Relaxed structures from a DFT study of interstitial F at the Frank partial of interstitial type in Si (Fd-3m)

They can include metastable forms and reference structures, such as a clean host or a free molecule. Learned potentials proposed many of the starting structures, and made any amorphous part.

The defect in the dipole's cell (FSi624, net moment 1 μB), relaxed in r2SCAN:
625
Lattice="20.0514 -20.3168 -0.0005 20.2121 20.3168 -0.0013 0 0 15.3992" pbc="T T T"
Si 25.352 -12.4 0.02
Si 18.638 -9.759 0.018
Si 14.118 -9.14 0.003
Si 20.888 -9.018 0.039
Si 14.136 -6.752 0.042
Si 25.55 6.811 0.036
Si 18.804 9.022 0.038
Si 25.586 9.199 0
Si 21.053 9.773 0.016
Si 14.342 12.394 0.02
Si 25.368 -10.058 0.059
Si 27.655 -9.535 0.103
Si 27.654 -7.155 0.119
Si 20.911 -6.669 0.079
Si 29.923 -6.592 0.132
Si 23.191 -5.995 0.1
Si 16.369 -5.889 0.067
Si 23.224 -3.624 0.14
Si 16.384 -3.511 0.118
Si 11.805 -2.802 0.12
Si 18.661 -2.736 0.129
Si 21.03 2.751 0.127
Si 27.852 3.35 0.091
Si 23.302 3.54 0.114
Si 16.453 3.606 0.14
Si 23.325 5.92 0.064
Si 16.498 5.981 0.1
Si 9.777 6.557 0.132
Si 18.776 6.671 0.078
Si 12.042 7.136 0.119
Si 12.042 9.516 0.103
Si 14.326 10.052 0.058
Si 29.95 -4.205 0.181
Si 25.516 -2.953 0.168
Si 18.71 -0.365 0.193
Si 20.984 0.379 0.193
F 28.141 1.558 0.198
Si 14.167 2.897 0.168
Si 9.756 4.162 0.177
Si 25.444 -0.532 0.285
Si 14.178 0.478 0.281
Si 11.918 -0.29 0.426
Si 27.761 -0.239 0.462
Si 8.3 -1.335 1.471
Si 31.367 1.35 1.468
Si 6.013 -1.134 1.596
Si 33.658 1.146 1.597
Si 19.74 -19.146 1.749
Si 35.844 -1.946 1.738
Si 33.734 -1.116 1.658
Si 5.951 1.127 1.653
Si 3.84 1.955 1.738
Si 37.805 1.981 1.731
Si 22.087 18.35 1.73
Si 19.939 19.159 1.748
Si 17.551 -15.993 1.835
Si 6.395 -4.763 1.839
Si 8.513 -3.629 1.841
Si 31.173 3.658 1.839
Si 33.296 4.792 1.836
Si 22.136 16.009 1.834
Si 24.113 -16.062 1.868
Si 19.747 -15.204 1.853
Si 26.439 -13.256 1.945
Si 13.069 -13.195 1.869
Si 19.743 -12.873 1.897
Si 15.254 -12.223 1.888
Si 21.979 -12.15 1.919
Si 15.264 -9.864 1.926
Si 10.809 -9.55 1.894
Si 17.494 -9.015 1.947
Si 10.864 -7.177 1.889
Si 33.337 -4.742 1.899
Si 35.63 -4.247 1.869
Si 6.358 4.737 1.898
Si 28.838 7.25 1.895
Si 22.202 9.036 1.945
Si 28.892 9.62 1.896
Si 24.429 9.897 1.926
Si 17.712 12.154 1.918
Si 24.441 12.254 1.886
Si 19.946 12.884 1.896
Si 13.257 13.25 1.946
Si 26.626 13.228 1.866
Si 19.942 15.216 1.853
Si 28.74 -10.449 2.032
Si 22.001 -9.816 1.961
Si 24.277 -9.198 1.987
Si 31.008 -7.513 2.045
Si 24.298 -6.837 2.024
Si 17.514 -6.652 1.989
Si 12.98 -6.013 1.972
Si 19.777 -5.884 2.008
Si 12.973 -3.582 2.036
Si 19.81 -3.519 2.05
Si 24.452 2.753 2.043
Si 19.882 3.532 2.049
Si 19.918 5.896 2.006
Si 26.705 6.114 1.98
Si 13.11 6.205 2.048
Si 22.178 6.674 1.988
Si 15.39 6.826 2.022
Si 8.692 7.49 2.042
Si 15.414 9.189 1.986
Si 17.69 9.819 1.96
Si 10.958 10.429 2.033
Si 26.58 -6.234 2.05
Si 26.612 -3.834 2.095
Si 22.099 -2.794 2.07
Si 15.231 -2.728 2.051
Si 22.119 -0.414 2.126
Si 17.572 0.425 2.125
Si 17.596 2.801 2.068
Si 10.792 3.156 2.136
Si 26.68 3.687 2.091
Si 13.071 3.8 2.083
Si 28.905 -3.257 2.165
Si 15.307 -0.335 2.178
Si 24.385 0.35 2.192
Si 10.879 0.72 2.426
Si 28.842 -0.859 2.524
Si 8.826 -0.065 3.334
Si 30.876 0.066 3.336
Si 5.036 -1.925 3.543
Si 34.639 1.943 3.543
Si 32.546 -1.598 3.583
Si 2.88 -1.157 3.646
Si 36.795 1.172 3.644
Si 7.151 1.597 3.573
Si 20.753 -18.343 3.679
Si 36.84 -1.142 3.663
Si 2.84 1.155 3.662
Si 18.927 18.356 3.678
Si 20.823 -16.001 3.774
Si 23.041 -15.265 3.796
Si 16.455 -15.224 3.765
Si 23.071 -12.953 3.841
Si 16.419 -12.901 3.809
Si 18.634 -12.098 3.826
Si 11.953 -10.216 3.818
Si 9.715 -6.527 3.804
Si 5.19 -4.214 3.755
Si 9.737 -4.141 3.789
Si 32.253 -3.885 3.821
Si 7.443 3.881 3.819
Si 29.958 4.183 3.787
Si 34.497 4.235 3.752
Si 29.985 6.572 3.803
Si 32.113 7.738 3.796
Si 27.744 10.265 3.822
Si 21.059 12.114 3.825
Si 27.797 12.626 3.798
Si 23.272 12.923 3.808
Si 16.62 12.957 3.841
Si 23.233 15.245 3.765
Si 16.649 15.271 3.797
Si 18.864 16.013 3.773
Si 25.352 -12.4 3.871
Si 25.368 -10.058 3.91
Si 18.64 -9.757 3.868
Si 14.11 -9.15 3.854
Si 20.89 -9.014 3.889
Si 14.134 -6.758 3.893
Si 20.916 -6.663 3.93
Si 16.367 -5.892 3.917
Si 23.329 5.914 3.915
Si 16.498 5.981 3.95
Si 18.777 6.671 3.929
Si 25.552 6.815 3.908
Si 18.804 9.022 3.888
Si 25.585 9.201 3.858
Si 21.053 9.773 3.867
Si 14.326 10.052 3.909
Si 14.342 12.394 3.872
Si 27.655 -9.535 3.955
Si 27.655 -7.155 3.974
Si 29.926 -6.596 3.993
Si 23.196 -5.981 3.951
Si 23.237 -3.605 3.992
Si 16.383 -3.513 3.968
Si 25.523 -2.903 4.022
Si 11.805 -2.802 3.971
Si 18.66 -2.737 3.979
Si 18.71 -0.365 4.042
Si 20.984 0.377 4.044
Si 21.034 2.749 3.977
Si 27.909 2.823 3.963
Si 14.167 2.896 4.018
Si 23.309 3.531 3.97
Si 16.453 3.606 3.99
Si 9.756 4.162 4.027
Si 9.777 6.557 3.982
Si 12.042 7.136 3.97
Si 12.042 9.516 3.955
Si 29.95 -4.213 4.055
Si 25.513 -0.481 4.137
Si 14.178 0.477 4.131
Si 11.918 -0.291 4.276
Si 27.768 0.284 4.283
Si 8.3 -1.334 5.322
Si 31.379 1.349 5.328
Si 6.012 -1.133 5.446
Si 33.668 1.148 5.449
Si 33.739 -1.114 5.513
Si 5.95 1.127 5.503
Si 19.738 -19.145 5.598
Si 35.847 -1.947 5.591
Si 3.839 1.955 5.588
Si 37.802 1.982 5.58
Si 22.085 18.352 5.58
Si 19.938 19.16 5.599
Si 24.113 -16.062 5.718
Si 17.55 -15.992 5.684
Si 19.747 -15.203 5.703
Si 13.066 -13.199 5.717
Si 19.745 -12.872 5.747
Si 15.251 -12.224 5.737
Si 10.805 -9.559 5.741
Si 10.865 -7.184 5.737
Si 6.395 -4.761 5.691
Si 33.336 -4.738 5.749
Si 35.63 -4.248 5.719
Si 8.512 -3.628 5.691
Si 31.178 3.65 5.687
Si 6.358 4.737 5.748
Si 33.293 4.79 5.686
Si 28.831 7.221 5.736
Si 28.894 9.596 5.739
Si 24.441 12.254 5.739
Si 19.946 12.885 5.746
Si 26.625 13.23 5.718
Si 19.942 15.216 5.702
Si 22.135 16.011 5.683
Si 26.439 -13.256 5.795
Si 21.981 -12.147 5.769
Si 15.263 -9.865 5.775
Si 22.004 -9.812 5.811
Si 24.281 -9.189 5.836
Si 17.493 -9.015 5.796
Si 17.514 -6.653 5.838
Si 12.979 -6.016 5.821
Si 26.722 6.041 5.815
Si 22.18 6.67 5.838
Si 22.202 9.033 5.795
Si 15.415 9.188 5.835
Si 17.689 9.818 5.81
Si 24.428 9.898 5.78
Si 17.712 12.154 5.768
Si 13.257 13.252 5.796
Si 28.741 -10.449 5.883
Si 31.009 -7.514 5.901
Si 24.304 -6.826 5.872
Si 26.586 -6.213 5.898
Si 19.776 -5.884 5.858
Si 26.623 -3.806 5.936
Si 12.973 -3.584 5.885
Si 19.81 -3.521 5.9
Si 22.096 -2.794 5.919
Si 15.231 -2.729 5.9
Si 24.467 2.739 5.897
Si 17.597 2.8 5.917
Si 19.884 3.531 5.9
Si 26.721 3.601 5.877
Si 13.071 3.799 5.933
Si 19.919 5.894 5.856
Si 13.11 6.203 5.897
Si 15.39 6.825 5.871
Si 8.692 7.49 5.892
Si 10.958 10.428 5.886
Si 28.901 -3.164 5.99
Si 22.121 -0.418 5.975
Si 15.308 -0.336 6.028
Si 24.384 0.344 6.03
Si 17.572 0.425 5.975
Si 10.792 3.155 5.986
Si 28.814 -0.721 6.286
Si 10.879 0.72 6.276
Si 8.826 -0.064 7.184
Si 30.861 0.075 7.191
Si 5.034 -1.922 7.393
Si 32.535 -1.589 7.429
Si 7.151 1.597 7.423
Si 34.643 1.944 7.397
Si 20.751 -18.342 7.529
Si 2.879 -1.157 7.496
Si 36.841 -1.141 7.515
Si 2.838 1.156 7.512
Si 36.798 1.173 7.496
Si 18.928 18.356 7.53
Si 20.824 -16 7.623
Si 23.042 -15.264 7.646
Si 16.455 -15.224 7.615
Si 5.188 -4.211 7.604
Si 9.738 -4.144 7.638
Si 29.951 4.173 7.633
Si 34.497 4.235 7.602
Si 29.982 6.563 7.648
Si 32.108 7.733 7.643
Si 27.799 12.617 7.643
Si 23.231 15.249 7.614
Si 16.65 15.271 7.646
Si 18.865 16.013 7.623
Si 23.073 -12.951 7.69
Si 16.418 -12.901 7.657
Si 25.353 -12.397 7.72
Si 18.634 -12.098 7.675
Si 11.951 -10.22 7.665
Si 18.641 -9.757 7.717
Si 14.108 -9.152 7.702
Si 20.891 -9.013 7.738
Si 14.133 -6.76 7.742
Si 9.715 -6.531 7.651
Si 32.251 -3.876 7.668
Si 7.442 3.881 7.669
Si 25.565 6.782 7.737
Si 18.803 9.021 7.738
Si 25.592 9.178 7.7
Si 21.051 9.772 7.716
Si 27.746 10.254 7.663
Si 21.058 12.114 7.674
Si 14.343 12.395 7.721
Si 23.269 12.929 7.655
Si 16.621 12.957 7.691
Si 25.37 -10.054 7.758
Si 27.656 -9.529 7.802
Si 27.655 -7.147 7.819
Si 20.918 -6.662 7.779
Si 29.92 -6.567 7.832
Si 23.197 -5.978 7.8
Si 16.366 -5.893 7.767
Si 23.241 -3.602 7.84
Si 16.383 -3.514 7.818
Si 11.805 -2.803 7.819
Si 18.659 -2.738 7.829
Si 21.037 2.747 7.827
Si 27.892 2.82 7.816
Si 23.314 3.527 7.815
Si 16.453 3.605 7.839
Si 23.333 5.908 7.764
Si 16.498 5.98 7.799
Si 9.777 6.556 7.832
Si 18.776 6.67 7.777
Si 12.043 7.133 7.819
Si 12.044 9.511 7.803
Si 14.326 10.052 7.758
Si 29.94 -4.168 7.878
Si 25.526 -2.895 7.868
Si 18.71 -0.366 7.892
Si 20.983 0.375 7.892
Si 14.167 2.896 7.867
Si 9.756 4.161 7.876
Si 25.515 -0.474 7.981
Si 14.178 0.477 7.98
Si 11.918 -0.291 8.125
Si 27.77 0.301 8.13
Si 8.3 -1.334 9.17
Si 31.38 1.355 9.177
Si 6.012 -1.133 9.296
Si 33.667 1.149 9.301
Si 19.737 -19.145 9.45
Si 35.84 -1.946 9.439
Si 33.73 -1.114 9.361
Si 5.95 1.127 9.353
Si 3.839 1.955 9.437
Si 37.802 1.982 9.433
Si 22.086 18.352 9.431
Si 17.551 -15.992 9.533
Si 6.395 -4.761 9.537
Si 8.512 -3.628 9.538
Si 31.179 3.655 9.532
Si 33.294 4.792 9.536
Si 22.135 16.011 9.534
Si 19.938 19.16 9.45
Si 24.113 -16.062 9.568
Si 19.747 -15.203 9.552
Si 26.439 -13.255 9.644
Si 13.068 -13.197 9.563
Si 19.746 -12.871 9.596
Si 15.252 -12.223 9.585
Si 21.982 -12.147 9.618
Si 15.264 -9.864 9.623
Si 10.805 -9.558 9.588
Si 17.494 -9.015 9.645
Si 10.865 -7.184 9.584
Si 33.338 -4.737 9.594
Si 35.631 -4.247 9.567
Si 6.358 4.737 9.597
Si 28.83 7.222 9.58
Si 22.202 9.033 9.642
Si 28.894 9.597 9.585
Si 24.426 9.9 9.612
Si 17.712 12.154 9.618
Si 24.44 12.256 9.579
Si 19.946 12.885 9.596
Si 26.625 13.23 9.56
Si 13.257 13.253 9.644
Si 19.941 15.216 9.553
Si 28.741 -10.449 9.73
Si 22.005 -9.812 9.66
Si 24.281 -9.189 9.685
Si 31.008 -7.513 9.732
Si 24.305 -6.826 9.72
Si 17.514 -6.653 9.687
Si 26.586 -6.213 9.746
Si 12.979 -6.016 9.669
Si 19.777 -5.884 9.706
Si 12.973 -3.584 9.734
Si 19.81 -3.521 9.749
Si 15.231 -2.729 9.75
Si 24.466 2.739 9.748
Si 19.883 3.53 9.746
Si 26.72 3.602 9.732
Si 19.919 5.894 9.705
Si 26.722 6.043 9.667
Si 13.111 6.203 9.748
Si 22.18 6.669 9.682
Si 15.39 6.825 9.721
Si 8.692 7.49 9.741
Si 15.415 9.188 9.685
Si 17.689 9.818 9.66
Si 10.958 10.429 9.727
Si 26.624 -3.805 9.78
Si 28.902 -3.161 9.836
Si 22.097 -2.794 9.767
Si 22.12 -0.418 9.824
Si 17.573 0.424 9.824
Si 17.597 2.8 9.767
Si 10.792 3.155 9.836
Si 13.071 3.799 9.783
Si 15.308 -0.336 9.878
Si 24.382 0.344 9.874
Si 28.811 -0.715 10.134
Si 10.879 0.72 10.125
Si 8.826 -0.066 11.033
Si 30.857 0.084 11.042
Si 5.036 -1.925 11.242
Si 32.527 -1.588 11.28
Si 2.881 -1.158 11.346
Si 36.794 1.173 11.347
Si 7.151 1.597 11.272
Si 34.638 1.944 11.251
Si 20.753 -18.343 11.379
Si 36.838 -1.142 11.364
Si 2.84 1.155 11.362
Si 34.5 4.236 11.45
Si 18.925 18.356 11.379
Si 20.823 -16.001 11.473
Si 23.041 -15.265 11.496
Si 16.457 -15.223 11.464
Si 23.071 -12.952 11.54
Si 16.42 -12.9 11.505
Si 18.635 -12.098 11.524
Si 11.953 -10.214 11.513
Si 9.715 -6.527 11.497
Si 5.19 -4.214 11.454
Si 9.737 -4.141 11.486
Si 32.257 -3.88 11.515
Si 7.443 3.881 11.519
Si 29.957 4.186 11.476
Si 29.986 6.575 11.493
Si 32.113 7.74 11.49
Si 25.583 9.205 11.539
Si 27.744 10.266 11.504
Si 21.06 12.114 11.523
Si 27.797 12.626 11.489
Si 23.272 12.923 11.503
Si 16.62 12.957 11.54
Si 23.233 15.245 11.463
Si 16.648 15.271 11.496
Si 18.863 16.012 11.473
Si 25.352 -12.399 11.569
Si 25.368 -10.057 11.607
Si 18.641 -9.757 11.566
Si 14.11 -9.149 11.55
Si 20.891 -9.014 11.588
Si 14.134 -6.758 11.59
Si 20.916 -6.663 11.628
Si 23.196 -5.981 11.648
Si 16.367 -5.892 11.616
Si 23.328 5.914 11.613
Si 16.498 5.981 11.649
Si 18.776 6.671 11.626
Si 25.548 6.82 11.562
Si 18.804 9.022 11.587
Si 21.053 9.773 11.564
Si 14.325 10.052 11.607
Si 14.342 12.395 11.569
Si 27.654 -9.534 11.651
Si 27.654 -7.154 11.664
Si 29.923 -6.594 11.669
Si 29.953 -4.21 11.696
Si 23.239 -3.606 11.689
Si 16.383 -3.513 11.667
Si 25.525 -2.905 11.714
Si 11.805 -2.802 11.668
Si 18.66 -2.737 11.678
Si 18.71 -0.366 11.743
Si 20.984 0.376 11.741
Si 21.032 2.748 11.676
Si 27.905 2.824 11.668
Si 14.167 2.896 11.717
Si 23.307 3.53 11.66
Si 16.453 3.606 11.688
Si 9.756 4.162 11.726
Si 9.777 6.557 11.681
Si 12.042 7.137 11.668
Si 12.042 9.516 11.651
Si 25.508 -0.485 11.822
Si 14.178 0.477 11.83
Si 11.918 -0.29 11.975
Si 27.758 0.282 11.986
Si 8.3 -1.335 13.02
Si 31.369 1.358 13.037
Si 6.013 -1.134 13.145
Si 33.726 -1.114 13.21
Si 5.951 1.127 13.202
Si 33.659 1.149 13.154
Si 19.739 -19.146 13.299
Si 35.838 -1.945 13.289
Si 3.84 1.955 13.287
Si 37.803 1.982 13.281
Si 22.087 18.35 13.28
Si 19.939 19.159 13.298
Si 24.113 -16.062 13.418
Si 17.551 -15.993 13.384
Si 19.747 -15.204 13.402
Si 13.072 -13.191 13.41
Si 19.744 -12.872 13.446
Si 15.256 -12.221 13.434
Si 10.809 -9.549 13.435
Si 10.864 -7.176 13.433
Si 6.395 -4.763 13.388
Si 33.336 -4.74 13.444
Si 35.629 -4.247 13.418
Si 8.513 -3.629 13.389
Si 31.183 3.669 13.373
Si 6.358 4.737 13.447
Si 33.303 4.797 13.384
Si 28.838 7.252 13.42
Si 28.892 9.621 13.429
Si 24.441 12.254 13.433
Si 19.946 12.884 13.445
Si 26.627 13.228 13.412
Si 19.942 15.216 13.402
Si 22.136 16.009 13.383
Si 26.439 -13.256 13.493
Si 21.98 -12.149 13.468
Si 15.265 -9.862 13.472
Si 22.002 -9.814 13.51
Si 24.28 -9.195 13.534
Si 17.495 -9.014 13.495
Si 17.514 -6.652 13.537
Si 12.98 -6.013 13.519
Si 26.672 3.704 13.502
Si 26.703 6.124 13.493
Si 22.178 6.674 13.532
Si 22.202 9.036 13.493
Si 15.414 9.188 13.534
Si 17.69 9.819 13.509
Si 24.429 9.897 13.468
Si 17.712 12.154 13.468
Si 13.256 13.251 13.493
Si 28.74 -10.449 13.58
Si 31.007 -7.511 13.586
Si 24.301 -6.833 13.569
Si 26.584 -6.227 13.594
Si 19.777 -5.884 13.556
Si 26.624 -3.822 13.622
Si 12.973 -3.582 13.584
Si 19.81 -3.52 13.599
Si 22.099 -2.794 13.616
Si 15.231 -2.728 13.599
Si 17.596 2.801 13.617
Si 24.453 2.752 13.599
Si 19.882 3.532 13.596
Si 13.071 3.8 13.632
Si 19.917 5.896 13.555
Si 13.11 6.205 13.597
Si 15.39 6.826 13.57
Si 8.692 7.49 13.591
Si 10.957 10.43 13.58
Si 28.927 -3.255 13.658
Si 22.12 -0.415 13.676
Si 15.307 -0.335 13.728
Si 24.388 0.345 13.713
Si 17.572 0.425 13.674
Si 10.792 3.156 13.685
Si 28.858 -0.855 13.916
Si 10.879 0.72 13.975
Si 8.827 -0.066 14.883
Si 30.853 0.059 14.887
Si 5.036 -1.925 15.092
Si 32.532 -1.599 15.131
Si 7.151 1.597 15.122
Si 34.641 1.943 15.097
Si 20.753 -18.343 15.228
Si 2.881 -1.158 15.195
Si 36.841 -1.142 15.211
Si 2.84 1.155 15.211
Si 36.797 1.172 15.196
Si 18.927 18.355 15.227
Si 20.823 -16.001 15.323
Si 23.041 -15.265 15.345
Si 16.456 -15.224 15.315
Si 5.19 -4.214 15.304
Si 9.737 -4.142 15.338
Si 34.499 4.235 15.302
Si 30.03 4.322 15.326
Si 30.008 6.673 15.348
Si 32.142 7.775 15.342
Si 27.798 12.623 15.343
Si 23.233 15.245 15.314
Si 16.648 15.271 15.345
Si 18.864 16.012 15.323
Si 23.071 -12.952 15.39
Si 16.418 -12.901 15.357
Si 18.633 -12.1 15.375
Si 11.96 -10.19 15.365
Si 9.716 -6.529 15.351
Si 32.256 -3.887 15.37
Si 7.443 3.881 15.369
Si 27.748 10.261 15.363
Si 21.059 12.114 15.374
Si 23.272 12.924 15.355
Si 16.62 12.957 15.39
